Relaxed structures from a DFT study of these cases:
- a 2-atom Mo cluster on bare θ-TaN(0001), ending in Ta
- a single Mo adatom on bare θ-TaN(0001), ending in Ta
- a 3-atom Mo cluster on bare θ-TaN(0001), ending in Ta
- a 4-atom Mo cluster on bare θ-TaN(0001), ending in Ta
- a 5-atom Mo cluster on bare θ-TaN(0001), ending in Ta
- a 6-atom Mo cluster on bare θ-TaN(0001), ending in Ta

They can include metastable forms and reference structures, such as a clean host or a free molecule. Learned potentials proposed many of the starting structures, and made any amorphous part.

A slab (Mo5N36Ta48), relaxed in PBEsol with the first 36 atoms held:
89
Lattice="10.1499 0 0 -5.0749 8.79 0 0 0 27.1" pbc="T T F"
Ta 0 0 2
Ta 5.075 0 2
Ta 2.537 1.465 2
Ta 7.612 1.465 2
Ta 0 2.93 2
Ta 5.075 2.93 2
Ta -2.538 4.395 2
Ta 2.537 4.395 2
Ta 0 5.86 2
Ta 5.075 5.86 2
Ta -2.538 7.325 2
Ta 2.537 7.325 2
N 3.383 0 3.44
N 8.458 0 3.44
N 0.846 1.465 3.44
N 5.921 1.465 3.44
N -1.692 2.93 3.44
N 3.383 2.93 3.44
N 0.846 4.395 3.44
N 5.921 4.395 3.44
N -1.692 5.86 3.44
N 3.383 5.86 3.44
N -4.229 7.325 3.44
N 0.846 7.325 3.44
Ta 0 0 4.88
Ta 5.075 0 4.88
Ta 2.537 1.465 4.88
Ta 7.612 1.465 4.88
Ta 0 2.93 4.88
Ta 5.075 2.93 4.88
Ta -2.538 4.395 4.88
Ta 2.537 4.395 4.88
Ta 0 5.86 4.88
Ta 5.075 5.86 4.88
Ta -2.538 7.325 4.88
Ta 2.537 7.325 4.88
N 8.457 0.002 6.314
N 0.848 1.465 6.312
N 5.92 1.469 6.318
N 3.385 2.932 6.318
N 8.455 2.931 6.316
N 0.848 4.393 6.317
N 5.92 4.397 6.321
N -1.694 5.859 6.317
N 3.386 5.858 6.319
N 0.845 7.325 6.313
N 5.921 7.321 6.317
N -1.693 8.789 6.314
Ta 5.071 0.005 7.749
Ta 0 2.929 7.75
Ta -0.001 5.856 7.748
Ta 2.535 7.328 7.747
Ta -5.071 8.789 7.743
Ta 2.54 1.465 7.754
Ta 7.61 1.47 7.757
Ta 5.075 2.933 7.767
Ta 2.545 4.394 7.76
Ta 7.609 4.397 7.763
Ta 5.073 5.857 7.771
Ta -2.541 7.321 7.759
N 0.866 1.466 9.137
N 0.825 7.329 9.143
N 3.364 0.004 9.162
N 8.459 0.004 9.15
N 5.923 1.479 9.179
N 3.394 2.913 9.173
N 8.439 2.942 9.16
N 0.854 4.364 9.158
N 5.92 4.402 9.203
N -1.703 5.858 9.171
N 3.389 5.866 9.175
N 5.928 7.307 9.166
Ta 0.001 0.003 10.578
Ta 5.039 0.004 10.605
Ta 2.533 1.471 10.629
Ta -0.005 2.892 10.618
Ta 5.093 2.946 10.645
Ta 7.605 4.38 10.637
Ta -0.005 5.808 10.617
Ta -2.529 7.326 10.627
Ta 2.501 7.335 10.612
Ta 7.619 1.474 10.651
Ta 2.544 4.357 10.655
Ta 5.063 5.9 10.676
Mo 0.854 4.172 12.678
Mo 3.675 8.386 12.706
Mo 0.008 7.136 12.778
Mo 6.57 0.333 12.859
Mo 2.188 6.089 12.888

A slab (Mo5N36Ta48), relaxed in PBEsol with the first 36 atoms held:
89
Lattice="10.1499 0 0 -5.0749 8.79 0 0 0 27.1" pbc="T T F"
Ta 0 0 2
Ta 5.075 0 2
Ta 2.537 1.465 2
Ta 7.612 1.465 2
Ta 0 2.93 2
Ta 5.075 2.93 2
Ta -2.538 4.395 2
Ta 2.537 4.395 2
Ta 0 5.86 2
Ta 5.075 5.86 2
Ta -2.538 7.325 2
Ta 2.537 7.325 2
N 3.383 0 3.44
N 8.458 0 3.44
N 0.846 1.465 3.44
N 5.921 1.465 3.44
N -1.692 2.93 3.44
N 3.383 2.93 3.44
N 0.846 4.395 3.44
N 5.921 4.395 3.44
N -1.692 5.86 3.44
N 3.383 5.86 3.44
N -4.229 7.325 3.44
N 0.846 7.325 3.44
Ta 0 0 4.88
Ta 5.075 0 4.88
Ta 2.537 1.465 4.88
Ta 7.612 1.465 4.88
Ta 0 2.93 4.88
Ta 5.075 2.93 4.88
Ta -2.538 4.395 4.88
Ta 2.537 4.395 4.88
Ta 0 5.86 4.88
Ta 5.075 5.86 4.88
Ta -2.538 7.325 4.88
Ta 2.537 7.325 4.88
N 0.844 1.466 6.314
N 5.92 1.464 6.315
N -1.693 2.935 6.317
N 3.382 2.931 6.314
N 0.842 4.397 6.315
N 5.922 4.395 6.321
N -1.693 5.857 6.322
N 3.385 5.862 6.316
N -4.227 7.324 6.319
N 0.846 7.324 6.318
N -1.69 8.786 6.318
N 3.386 8.789 6.314
Ta 2.533 1.463 7.747
Ta 7.616 1.465 7.743
Ta 2.532 4.4 7.745
Ta 0.003 0 7.754
Ta -0.005 2.934 7.755
Ta 5.072 2.927 7.753
Ta 7.61 4.396 7.772
Ta -0.003 5.858 7.762
Ta 5.08 5.862 7.76
Ta -2.533 7.324 7.766
Ta 2.54 7.324 7.755
Ta 0.003 8.787 7.757
N 5.93 1.464 9.148
N 3.355 2.935 9.129
N 0.822 1.466 9.153
N -1.679 2.949 9.166
N 0.826 4.403 9.171
N 5.91 4.378 9.197
N -1.692 5.848 9.194
N 3.396 5.894 9.159
N -4.217 7.34 9.167
N 0.857 7.309 9.164
N -1.685 8.779 9.167
N 3.402 8.778 9.156
Ta 0.027 0.007 10.632
Ta 2.492 1.454 10.621
Ta 7.639 1.47 10.562
Ta 4.989 2.881 10.646
Ta -0.009 2.952 10.625
Ta 2.538 4.447 10.591
Ta -0.005 5.886 10.633
Ta 5.081 5.867 10.612
Ta -2.526 7.307 10.636
Ta 2.57 7.358 10.629
Ta 7.584 4.371 10.68
Ta 0.041 8.771 10.661
Mo 6.26 1.691 12.724
Mo 2.621 3.06 12.717
Mo 3.646 0.371 12.751
Mo 4.738 4.203 12.811
Mo 4.514 1.989 14.152

A slab (Mo5N36Ta48), relaxed in PBEsol with the first 36 atoms held:
89
Lattice="10.1499 0 0 -5.0749 8.79 0 0 0 27.1" pbc="T T F"
Ta 0 0 2
Ta 5.075 0 2
Ta 2.537 1.465 2
Ta 7.612 1.465 2
Ta 0 2.93 2
Ta 5.075 2.93 2
Ta -2.538 4.395 2
Ta 2.537 4.395 2
Ta 0 5.86 2
Ta 5.075 5.86 2
Ta -2.538 7.325 2
Ta 2.537 7.325 2
N 3.383 0 3.44
N 8.458 0 3.44
N 0.846 1.465 3.44
N 5.921 1.465 3.44
N -1.692 2.93 3.44
N 3.383 2.93 3.44
N 0.846 4.395 3.44
N 5.921 4.395 3.44
N -1.692 5.86 3.44
N 3.383 5.86 3.44
N -4.229 7.325 3.44
N 0.846 7.325 3.44
Ta 0 0 4.88
Ta 5.075 0 4.88
Ta 2.537 1.465 4.88
Ta 7.612 1.465 4.88
Ta 0 2.93 4.88
Ta 5.075 2.93 4.88
Ta -2.538 4.395 4.88
Ta 2.537 4.395 4.88
Ta 0 5.86 4.88
Ta 5.075 5.86 4.88
Ta -2.538 7.325 4.88
Ta 2.537 7.325 4.88
N 0.845 1.463 6.318
N 5.92 1.466 6.314
N -1.692 2.932 6.314
N 3.38 2.93 6.315
N 0.845 4.392 6.314
N 5.921 4.399 6.315
N -1.696 5.863 6.317
N 3.384 5.86 6.317
N -4.226 7.325 6.322
N 0.847 7.326 6.314
N -1.693 8.788 6.32
N 3.386 8.787 6.318
Ta 7.617 1.468 7.748
Ta 5.074 2.937 7.745
Ta -0.002 5.857 7.743
Ta 5.079 0 7.753
Ta 2.533 1.461 7.76
Ta -0.001 2.927 7.754
Ta -2.539 4.401 7.756
Ta 2.537 4.393 7.755
Ta 5.078 5.861 7.763
Ta -2.537 7.328 7.773
Ta 2.538 7.321 7.758
Ta 5.074 8.785 7.766
N 5.93 1.492 9.129
N 0.842 7.316 9.148
N 3.404 0.001 9.197
N 0.827 1.462 9.166
N 3.348 2.937 9.158
N -1.68 2.951 9.153
N 0.847 4.372 9.155
N 5.923 4.415 9.171
N 3.392 5.843 9.164
N -1.715 5.859 9.166
N -4.219 7.319 9.194
N 3.389 8.779 9.169
Ta 5.159 0.051 10.646
Ta 2.528 1.463 10.612
Ta 7.643 1.499 10.623
Ta -0.02 2.911 10.631
Ta 5.027 2.955 10.591
Ta 2.491 4.383 10.629
Ta 7.596 4.414 10.627
Ta -0.017 5.84 10.561
Ta 5.054 5.878 10.634
Ta -5.065 8.771 10.637
Ta -2.501 7.339 10.681
Ta 2.532 7.278 10.661
Mo 6.178 2.188 12.721
Mo 0.464 7.143 12.725
Mo 4.125 0.911 12.809
Mo 2.916 8.745 12.751
Mo 6.153 0.029 14.149

A slab (Mo5N36Ta48, net moment 5 μB), relaxed in r2SCAN+rVV10 with the first 36 atoms held:
89
Lattice="10.1499 0 0 -5.0749 8.79 0 0 0 27.1" pbc="T T F"
Ta 0 0 2
Ta 5.075 0 2
Ta 2.537 1.465 2
Ta 7.612 1.465 2
Ta 0 2.93 2
Ta 5.075 2.93 2
Ta -2.538 4.395 2
Ta 2.537 4.395 2
Ta 0 5.86 2
Ta 5.075 5.86 2
Ta -2.538 7.325 2
Ta 2.537 7.325 2
N 3.383 0 3.44
N 8.458 0 3.44
N 0.846 1.465 3.44
N 5.921 1.465 3.44
N -1.692 2.93 3.44
N 3.383 2.93 3.44
N 0.846 4.395 3.44
N 5.921 4.395 3.44
N -1.692 5.86 3.44
N 3.383 5.86 3.44
N -4.229 7.325 3.44
N 0.846 7.325 3.44
Ta 0 0 4.88
Ta 5.075 0 4.88
Ta 2.537 1.465 4.88
Ta 7.612 1.465 4.88
Ta 0 2.93 4.88
Ta 5.075 2.93 4.88
Ta -2.538 4.395 4.88
Ta 2.537 4.395 4.88
Ta 0 5.86 4.88
Ta 5.075 5.86 4.88
Ta -2.538 7.325 4.88
Ta 2.537 7.325 4.88
N 3.382 0.003 6.324
N 8.461 0.001 6.319
N 0.847 1.467 6.329
N 5.918 1.464 6.322
N -1.689 2.932 6.323
N 3.382 2.927 6.324
N 0.847 4.392 6.323
N 5.92 4.394 6.321
N -1.692 5.862 6.319
N 3.382 5.855 6.317
N -4.228 7.329 6.321
N 0.843 7.324 6.318
Ta 0.002 0.001 7.772
Ta 5.069 0 7.768
Ta 2.535 1.468 7.786
Ta 7.615 1.466 7.759
Ta 0.001 2.933 7.78
Ta 5.074 2.928 7.769
Ta -2.534 4.397 7.762
Ta 2.537 4.388 7.771
Ta 0.001 5.861 7.762
Ta 5.076 5.861 7.756
Ta -2.534 7.33 7.77
Ta 2.537 7.32 7.751
N 3.371 5.835 9.149
N 3.373 0.004 9.208
N 0.845 1.469 9.225
N 5.917 1.452 9.171
N -1.689 2.945 9.186
N 3.375 2.926 9.198
N 0.858 4.408 9.194
N 5.918 4.412 9.174
N -1.676 5.89 9.17
N -4.207 7.332 9.164
N 0.84 7.305 9.157
N 3.381 8.782 9.171
Ta 7.585 1.448 10.625
Ta -2.571 4.483 10.643
Ta -0.014 5.84 10.647
Ta 5.058 5.886 10.626
Ta 2.514 7.275 10.596
Ta 2.539 1.447 10.692
Ta 5.102 2.934 10.689
Ta -0.023 2.951 10.686
Ta 2.54 4.374 10.67
Ta -2.564 7.348 10.671
Ta 0.037 8.75 10.672
Ta 5.053 8.78 10.683
Mo 5.574 4.539 12.705
Mo -0.45 1.428 12.801
Mo 5.556 1.436 12.806
Mo 7.481 2.963 12.774
Mo 2.77 8.747 12.768

A slab (Mo5N36Ta48), relaxed in RPBE with the first 36 atoms held:
89
Lattice="10.1499 0 0 -5.0749 8.79 0 0 0 27.1" pbc="T T F"
Ta 0 0 2
Ta 5.075 0 2
Ta 2.537 1.465 2
Ta 7.612 1.465 2
Ta 0 2.93 2
Ta 5.075 2.93 2
Ta -2.538 4.395 2
Ta 2.537 4.395 2
Ta 0 5.86 2
Ta 5.075 5.86 2
Ta -2.538 7.325 2
Ta 2.537 7.325 2
N 3.383 0 3.44
N 8.458 0 3.44
N 0.846 1.465 3.44
N 5.921 1.465 3.44
N -1.692 2.93 3.44
N 3.383 2.93 3.44
N 0.846 4.395 3.44
N 5.921 4.395 3.44
N -1.692 5.86 3.44
N 3.383 5.86 3.44
N -4.229 7.325 3.44
N 0.846 7.325 3.44
Ta 0 0 4.88
Ta 5.075 0 4.88
Ta 2.537 1.465 4.88
Ta 7.612 1.465 4.88
Ta 0 2.93 4.88
Ta 5.075 2.93 4.88
Ta -2.538 4.395 4.88
Ta 2.537 4.395 4.88
Ta 0 5.86 4.88
Ta 5.075 5.86 4.88
Ta -2.538 7.325 4.88
Ta 2.537 7.325 4.88
N 3.382 0.003 6.346
N 8.46 0.002 6.341
N 5.918 1.465 6.345
N -1.689 2.931 6.345
N 3.384 2.926 6.346
N 0.846 4.392 6.345
N 5.92 4.394 6.344
N -1.693 5.862 6.341
N 3.382 5.856 6.338
N -4.229 7.328 6.343
N 0.843 7.325 6.34
N 0.848 1.467 6.351
Ta 0.002 0.001 7.817
Ta 5.069 0.001 7.812
Ta 2.536 1.468 7.829
Ta 7.614 1.466 7.805
Ta 0.001 2.932 7.824
Ta 5.075 2.929 7.816
Ta -2.534 4.397 7.806
Ta 2.537 4.388 7.813
Ta 0 5.861 7.805
Ta 5.076 5.861 7.8
Ta -2.535 7.33 7.814
Ta 2.537 7.321 7.794
N 5.917 1.453 9.242
N 5.916 4.412 9.243
N 3.37 5.837 9.213
N -1.677 5.888 9.235
N -4.212 7.333 9.231
N 0.84 7.307 9.223
N 3.379 8.783 9.237
N 3.374 0.002 9.273
N 0.847 1.469 9.292
N -1.69 2.945 9.252
N 3.379 2.924 9.266
N 0.858 4.406 9.259
Ta 7.589 1.448 10.714
Ta 2.541 4.373 10.747
Ta -2.565 4.483 10.729
Ta -0.011 5.844 10.727
Ta 5.054 5.886 10.715
Ta 2.514 7.274 10.681
Ta 2.546 1.449 10.774
Ta -0.022 2.949 10.773
Ta 5.107 2.938 10.788
Ta -2.564 7.35 10.753
Ta 0.032 8.754 10.761
Ta 5.054 8.784 10.775
Mo 5.645 4.577 12.839
Mo -0.439 1.428 12.937
Mo 5.586 1.426 12.945
Mo 7.528 2.974 12.913
Mo 2.762 8.736 12.912

A slab (Mo5N36Ta48, net moment 4.7 μB), relaxed in r2SCAN+rVV10 with the first 36 atoms held:
89
Lattice="10.1499 0 0 -5.0749 8.79 0 0 0 27.1" pbc="T T F"
Ta 0 0 2
Ta 5.075 0 2
Ta 2.537 1.465 2
Ta 7.612 1.465 2
Ta 0 2.93 2
Ta 5.075 2.93 2
Ta -2.538 4.395 2
Ta 2.537 4.395 2
Ta 0 5.86 2
Ta 5.075 5.86 2
Ta -2.538 7.325 2
Ta 2.537 7.325 2
N 3.383 0 3.44
N 8.458 0 3.44
N 0.846 1.465 3.44
N 5.921 1.465 3.44
N -1.692 2.93 3.44
N 3.383 2.93 3.44
N 0.846 4.395 3.44
N 5.921 4.395 3.44
N -1.692 5.86 3.44
N 3.383 5.86 3.44
N -4.229 7.325 3.44
N 0.846 7.325 3.44
Ta 0 0 4.88
Ta 5.075 0 4.88
Ta 2.537 1.465 4.88
Ta 7.612 1.465 4.88
Ta 0 2.93 4.88
Ta 5.075 2.93 4.88
Ta -2.538 4.395 4.88
Ta 2.537 4.395 4.88
Ta 0 5.86 4.88
Ta 5.075 5.86 4.88
Ta -2.538 7.325 4.88
Ta 2.537 7.325 4.88
N 0.844 1.466 6.32
N 5.919 1.465 6.321
N -1.693 2.935 6.323
N 3.382 2.931 6.321
N 0.842 4.396 6.321
N 5.922 4.394 6.327
N -1.693 5.857 6.328
N 3.385 5.862 6.321
N -4.227 7.325 6.324
N 0.845 7.324 6.323
N -1.691 8.786 6.324
N 3.386 8.789 6.319
Ta 0.003 0 7.765
Ta 2.534 1.463 7.76
Ta 7.615 1.465 7.754
Ta -0.004 2.933 7.768
Ta 5.073 2.927 7.769
Ta 2.532 4.399 7.757
Ta 7.609 4.396 7.784
Ta -0.003 5.858 7.773
Ta 5.08 5.862 7.77
Ta -2.533 7.324 7.776
Ta 2.539 7.324 7.765
Ta 0.002 8.787 7.769
N 0.824 1.465 9.171
N 5.93 1.463 9.169
N -1.681 2.948 9.183
N 3.358 2.936 9.154
N 0.826 4.402 9.188
N 5.911 4.378 9.215
N -1.693 5.848 9.21
N 3.394 5.892 9.171
N -4.217 7.341 9.18
N 0.856 7.308 9.179
N -1.685 8.778 9.187
N 3.4 8.777 9.171
Ta 2.492 1.454 10.649
Ta 7.642 1.465 10.585
Ta 2.538 4.449 10.618
Ta 5.078 5.877 10.631
Ta 0.026 0.008 10.662
Ta 4.991 2.882 10.689
Ta -0.012 2.955 10.656
Ta 7.583 4.374 10.714
Ta -0.01 5.885 10.663
Ta -2.531 7.297 10.665
Ta 2.567 7.36 10.656
Ta 0.044 8.763 10.682
Mo 2.588 3.079 12.743
Mo 3.681 0.403 12.783
Mo 6.298 1.721 12.759
Mo 4.735 4.262 12.825
Mo 4.541 2.053 14.173

A slab (Mo5N36Ta48), relaxed in RPBE with the first 36 atoms held:
89
Lattice="10.1499 0 0 -5.0749 8.79 0 0 0 27.1" pbc="T T F"
Ta 0 0 2
Ta 5.075 0 2
Ta 2.537 1.465 2
Ta 7.612 1.465 2
Ta 0 2.93 2
Ta 5.075 2.93 2
Ta -2.538 4.395 2
Ta 2.537 4.395 2
Ta 0 5.86 2
Ta 5.075 5.86 2
Ta -2.538 7.325 2
Ta 2.537 7.325 2
N 3.383 0 3.44
N 8.458 0 3.44
N 0.846 1.465 3.44
N 5.921 1.465 3.44
N -1.692 2.93 3.44
N 3.383 2.93 3.44
N 0.846 4.395 3.44
N 5.921 4.395 3.44
N -1.692 5.86 3.44
N 3.383 5.86 3.44
N -4.229 7.325 3.44
N 0.846 7.325 3.44
Ta 0 0 4.88
Ta 5.075 0 4.88
Ta 2.537 1.465 4.88
Ta 7.612 1.465 4.88
Ta 0 2.93 4.88
Ta 5.075 2.93 4.88
Ta -2.538 4.395 4.88
Ta 2.537 4.395 4.88
Ta 0 5.86 4.88
Ta 5.075 5.86 4.88
Ta -2.538 7.325 4.88
Ta 2.537 7.325 4.88
N 8.46 -0.001 6.342
N 0.844 1.466 6.343
N 5.919 1.464 6.343
N -1.693 2.934 6.345
N 3.382 2.931 6.343
N 0.843 4.397 6.343
N 5.922 4.395 6.349
N -1.693 5.857 6.35
N 3.384 5.862 6.343
N -4.227 7.324 6.346
N 0.845 7.324 6.346
N -1.691 8.787 6.346
Ta 0.003 0 7.809
Ta 2.534 1.464 7.806
Ta 7.614 1.465 7.798
Ta -0.004 2.933 7.81
Ta 5.073 2.927 7.812
Ta 2.533 4.398 7.802
Ta 7.61 4.396 7.826
Ta -0.002 5.859 7.817
Ta 5.079 5.861 7.815
Ta -2.534 7.324 7.82
Ta 2.539 7.324 7.809
Ta 0.002 8.788 7.815
N 0.826 1.465 9.239
N 5.929 1.464 9.237
N -1.68 2.948 9.248
N 3.359 2.935 9.22
N 3.394 5.891 9.241
N -4.219 7.337 9.248
N 0.855 7.312 9.249
N 3.4 8.778 9.238
N 0.828 4.402 9.255
N 5.911 4.378 9.283
N -1.692 5.847 9.276
N -1.685 8.779 9.255
Ta 0.024 0.007 10.744
Ta 2.496 1.452 10.742
Ta 7.638 1.468 10.669
Ta -0.01 2.952 10.736
Ta 2.538 4.445 10.708
Ta -0.005 5.884 10.745
Ta 5.079 5.868 10.722
Ta -2.53 7.3 10.743
Ta 2.567 7.357 10.739
Ta 4.998 2.888 10.773
Ta 7.588 4.373 10.794
Ta 0.035 8.771 10.781
Mo 3.643 0.349 12.929
Mo 6.281 1.688 12.902
Mo 2.597 3.069 12.888
Mo 4.739 4.218 12.982
Mo 4.519 1.976 14.361

A slab (Mo6N36Ta48), relaxed in PBEsol with the first 36 atoms held:
90
Lattice="10.1499 0 0 -5.0749 8.79 0 0 0 27.1" pbc="T T F"
Ta 0 0 2
Ta 5.075 0 2
Ta 2.537 1.465 2
Ta 7.612 1.465 2
Ta 0 2.93 2
Ta 5.075 2.93 2
Ta -2.538 4.395 2
Ta 2.537 4.395 2
Ta 0 5.86 2
Ta 5.075 5.86 2
Ta -2.538 7.325 2
Ta 2.537 7.325 2
N 3.383 0 3.44
N 8.458 0 3.44
N 0.846 1.465 3.44
N 5.921 1.465 3.44
N -1.692 2.93 3.44
N 3.383 2.93 3.44
N 0.846 4.395 3.44
N 5.921 4.395 3.44
N -1.692 5.86 3.44
N 3.383 5.86 3.44
N -4.229 7.325 3.44
N 0.846 7.325 3.44
Ta 0 0 4.88
Ta 5.075 0 4.88
Ta 2.537 1.465 4.88
Ta 7.612 1.465 4.88
Ta 0 2.93 4.88
Ta 5.075 2.93 4.88
Ta -2.538 4.395 4.88
Ta 2.537 4.395 4.88
Ta 0 5.86 4.88
Ta 5.075 5.86 4.88
Ta -2.538 7.325 4.88
Ta 2.537 7.325 4.88
N 8.458 0 6.32
N 0.841 1.461 6.315
N 5.922 1.464 6.316
N 3.382 2.929 6.314
N 8.458 2.925 6.316
N 0.845 4.394 6.312
N 5.92 4.395 6.315
N -1.693 5.862 6.315
N 3.384 5.862 6.318
N -4.23 7.325 6.32
N 0.849 7.329 6.314
N -1.692 8.788 6.315
Ta 2.532 1.461 7.748
Ta 5.072 2.932 7.75
Ta -2.538 4.396 7.745
Ta 0.002 5.867 7.744
Ta 5.078 0.005 7.757
Ta 7.612 1.46 7.762
Ta -0.001 2.925 7.753
Ta 2.531 4.399 7.751
Ta 5.072 5.862 7.765
Ta -2.536 7.327 7.762
Ta 2.542 7.327 7.764
Ta 5.075 8.786 7.768
N 0.837 4.402 9.139
N 5.921 4.398 9.144
N 3.399 -0.001 9.153
N 0.821 1.451 9.159
N 5.905 1.458 9.163
N -1.673 2.91 9.165
N 3.364 2.928 9.158
N -1.682 5.867 9.158
N 3.377 5.862 9.178
N -4.224 7.33 9.199
N 0.866 7.359 9.161
N 3.391 8.779 9.186
Ta 2.494 1.442 10.591
Ta 5.026 2.894 10.623
Ta -2.492 4.359 10.595
Ta 2.497 4.368 10.629
Ta 0.051 5.893 10.577
Ta 2.56 7.314 10.641
Ta -0.013 8.787 10.637
Ta 7.596 1.48 10.661
Ta -0.001 2.942 10.658
Ta 5.138 5.813 10.662
Ta -2.494 7.315 10.65
Ta 5.057 8.774 10.656
Mo 3.465 2.569 12.734
Mo -1.187 4.987 12.739
Mo -1.475 2.593 12.77
Mo 6.28 3.739 12.812
Mo 3.942 4.77 12.787
Mo -3.466 6.121 12.853

A slab (Mo6N36Ta48), relaxed in PBEsol with the first 36 atoms held:
90
Lattice="10.1499 0 0 -5.0749 8.79 0 0 0 27.1" pbc="T T F"
Ta 0 0 2
Ta 5.075 0 2
Ta 2.537 1.465 2
Ta 7.612 1.465 2
Ta 0 2.93 2
Ta 5.075 2.93 2
Ta -2.538 4.395 2
Ta 2.537 4.395 2
Ta 0 5.86 2
Ta 5.075 5.86 2
Ta -2.538 7.325 2
Ta 2.537 7.325 2
N 3.383 0 3.44
N 8.458 0 3.44
N 0.846 1.465 3.44
N 5.921 1.465 3.44
N -1.692 2.93 3.44
N 3.383 2.93 3.44
N 0.846 4.395 3.44
N 5.921 4.395 3.44
N -1.692 5.86 3.44
N 3.383 5.86 3.44
N -4.229 7.325 3.44
N 0.846 7.325 3.44
Ta 0 0 4.88
Ta 5.075 0 4.88
Ta 2.537 1.465 4.88
Ta 7.612 1.465 4.88
Ta 0 2.93 4.88
Ta 5.075 2.93 4.88
Ta -2.538 4.395 4.88
Ta 2.537 4.395 4.88
Ta 0 5.86 4.88
Ta 5.075 5.86 4.88
Ta -2.538 7.325 4.88
Ta 2.537 7.325 4.88
N 3.383 0.001 6.314
N 8.461 0 6.325
N 0.843 1.461 6.318
N 5.924 1.465 6.316
N 3.381 2.931 6.31
N 8.458 2.926 6.317
N 0.844 4.391 6.313
N 5.919 4.399 6.314
N -1.694 5.858 6.316
N 3.383 5.864 6.317
N -4.231 7.329 6.322
N 0.849 7.325 6.316
Ta 5.078 0.003 7.747
Ta 2.532 1.468 7.748
Ta 5.074 2.936 7.744
Ta 2.535 4.396 7.746
Ta 0.003 5.856 7.745
Ta 7.616 1.463 7.764
Ta -0.002 2.921 7.761
Ta 7.612 4.391 7.752
Ta 5.072 5.866 7.76
Ta -2.536 7.326 7.754
Ta 2.538 7.325 7.767
Ta 5.074 8.788 7.779
N 3.385 0.014 9.148
N 3.376 2.952 9.129
N 0.857 4.367 9.148
N 5.905 4.413 9.146
N 0.832 1.454 9.19
N 5.918 1.473 9.159
N -1.684 2.932 9.165
N -1.693 5.828 9.158
N 3.374 5.85 9.161
N -4.222 7.33 9.192
N 0.853 7.321 9.16
N 3.388 8.787 9.211
Ta 5.051 0.008 10.61
Ta 2.553 1.485 10.605
Ta -0.014 2.921 10.636
Ta 5.049 2.962 10.589
Ta 2.533 4.4 10.605
Ta 7.56 4.359 10.636
Ta 0.009 5.801 10.592
Ta 5.061 5.884 10.632
Ta -2.487 7.29 10.644
Ta 7.593 1.475 10.66
Ta 2.533 7.317 10.662
Ta -5.054 8.787 10.69
Mo -1.343 5.192 12.711
Mo 7.165 0.053 12.817
Mo 2.949 0.164 12.79
Mo 5.433 1.499 12.767
Mo -3.37 6.38 12.807
Mo -0.291 7.456 12.877

A slab (Mo6N36Ta48), relaxed in PBEsol with the first 36 atoms held:
90
Lattice="10.1499 0 0 -5.0749 8.79 0 0 0 27.1" pbc="T T F"
Ta 0 0 2
Ta 5.075 0 2
Ta 2.537 1.465 2
Ta 7.612 1.465 2
Ta 0 2.93 2
Ta 5.075 2.93 2
Ta -2.538 4.395 2
Ta 2.537 4.395 2
Ta 0 5.86 2
Ta 5.075 5.86 2
Ta -2.538 7.325 2
Ta 2.537 7.325 2
N 3.383 0 3.44
N 8.458 0 3.44
N 0.846 1.465 3.44
N 5.921 1.465 3.44
N -1.692 2.93 3.44
N 3.383 2.93 3.44
N 0.846 4.395 3.44
N 5.921 4.395 3.44
N -1.692 5.86 3.44
N 3.383 5.86 3.44
N -4.229 7.325 3.44
N 0.846 7.325 3.44
Ta 0 0 4.88
Ta 5.075 0 4.88
Ta 2.537 1.465 4.88
Ta 7.612 1.465 4.88
Ta 0 2.93 4.88
Ta 5.075 2.93 4.88
Ta -2.538 4.395 4.88
Ta 2.537 4.395 4.88
Ta 0 5.86 4.88
Ta 5.075 5.86 4.88
Ta -2.538 7.325 4.88
Ta 2.537 7.325 4.88
N 3.383 0.004 6.317
N 8.456 0.002 6.313
N 0.848 1.467 6.316
N 5.916 1.467 6.317
N -1.691 2.931 6.316
N 3.383 2.929 6.321
N 0.849 4.391 6.315
N 5.92 4.394 6.319
N -1.692 5.857 6.316
N 3.383 5.857 6.317
N -4.229 7.325 6.314
N 0.844 7.326 6.311
Ta 7.605 1.47 7.75
Ta 0.003 5.855 7.746
Ta -2.537 7.322 7.746
Ta 2.53 7.323 7.748
Ta 5.071 8.789 7.745
Ta 5.073 0.005 7.756
Ta 2.537 1.47 7.764
Ta 0.004 2.925 7.758
Ta 5.074 2.934 7.768
Ta -2.535 4.389 7.761
Ta 2.541 4.392 7.765
Ta 5.072 5.857 7.759
N 8.432 0.004 9.146
N 0.841 7.323 9.133
N 5.92 7.32 9.142
N 3.396 0.015 9.17
N 0.833 1.474 9.161
N 5.895 1.482 9.166
N -1.673 2.927 9.155
N 3.392 2.94 9.188
N 0.863 4.363 9.168
N 5.928 4.387 9.194
N -1.68 5.848 9.156
N 3.38 5.859 9.173
Ta 10.108 0.032 10.603
Ta 7.575 1.482 10.602
Ta -0.001 2.938 10.645
Ta 2.564 4.407 10.643
Ta 0.064 5.828 10.584
Ta 5.126 5.897 10.638
Ta -2.486 7.337 10.603
Ta 2.502 7.357 10.625
Ta 2.516 1.458 10.671
Ta 5.062 2.946 10.653
Ta -2.482 4.404 10.651
Ta -0.016 8.776 10.659
Mo 8.565 0.345 12.743
Mo -1.344 6.411 12.747
Mo -3.815 8.162 12.719
Mo 3.577 0.281 12.757
Mo 6.652 5.541 12.827
Mo 3.948 6.933 12.751
